Relaxed structures: Fm-3m Cu(111) on P63/mmc Ti(0001)

4 cells of Cu(111) on 3 of Ti(0001), with [1-10] along [1-100]; the film is strained by +0.5% and +0.5% in the plane and −0.2% along its normal. The learned potential PET-MAD placed the film on the substrate, for up to three pairs of terminations. DFT then relaxed up to 6 Å on each side of the interface, with the rest of the substrate held and the rest of the film rigid, and the same atoms of each slab alone.

The interface (Cu24Ti15), relaxed in r2SCAN+rVV10:
39
Lattice="0 5.0749 0 -4.395 -2.5375 0 0 0 34.56" pbc="T T F"
Ti -2.939 -1.69 6.521
Ti -1.474 0.847 6.521
Ti -0.009 3.385 6.521
Ti -2.93 1.691 8.692
Ti 0 1.691 8.692
Ti -1.465 4.228 8.692
Ti -2.93 -1.692 11.051
Ti -1.465 0.846 11.051
Ti 0 3.383 11.051
Ti -2.938 1.703 13.343
Ti -1.473 -0.839 13.4
Ti -0.005 1.705 13.399
Ti -4.345 0.887 15.606
Ti -1.507 0.879 15.609
Ti -2.937 3.342 15.607
Cu -2.886 1.731 17.804
Cu -2.851 -0.69 17.869
Cu -0.57 0.414 17.874
Cu -0.771 2.922 17.888
Cu -4.323 -0.812 19.938
Cu -2.122 0.486 19.933
Cu -4.334 1.707 19.937
Cu -2.16 3 19.935
Cu -1.411 -0.813 21.98
Cu -3.603 0.452 21.988
Cu -1.403 1.728 21.989
Cu -3.608 2.987 21.991
Cu -2.881 -0.83 24.03
Cu -0.683 0.439 24.03
Cu -2.881 1.708 24.03
Cu -0.683 2.977 24.03
Cu -4.351 -0.835 26.056
Cu -2.154 0.433 26.056
Cu -4.351 1.702 26.056
Cu -2.154 2.971 26.056
Cu -3.618 0.435 28.076
Cu -1.421 1.704 28.076
Cu -3.618 2.973 28.076
Cu -1.421 4.241 28.076

The strained slab of Fm-3m Cu(111) alone (Cu24), relaxed in r2SCAN+rVV10:
24
Lattice="0 5.0749 0 -4.395 -2.5375 0 0 0 24" pbc="T T F"
Cu -2.851 -0.776 6.912
Cu -0.654 0.493 6.912
Cu -2.851 1.761 6.912
Cu -0.654 3.03 6.912
Cu -4.316 -0.775 8.933
Cu -2.119 0.494 8.933
Cu -4.316 1.762 8.933
Cu -2.119 3.031 8.933
Cu -3.595 -2.061 10.972
Cu -1.397 -0.793 10.972
Cu -3.595 0.476 10.972
Cu -1.397 1.745 10.972
Cu -2.867 -0.801 13.01
Cu -0.67 0.468 13.01
Cu -2.867 1.737 13.01
Cu -0.67 3.006 13.01
Cu -4.338 -0.806 15.036
Cu -2.14 0.462 15.036
Cu -4.338 1.731 15.036
Cu -2.14 3 15.036
Cu -3.604 -2.073 17.056
Cu -1.407 -0.805 17.056
Cu -3.604 0.464 17.056
Cu -1.407 1.733 17.056
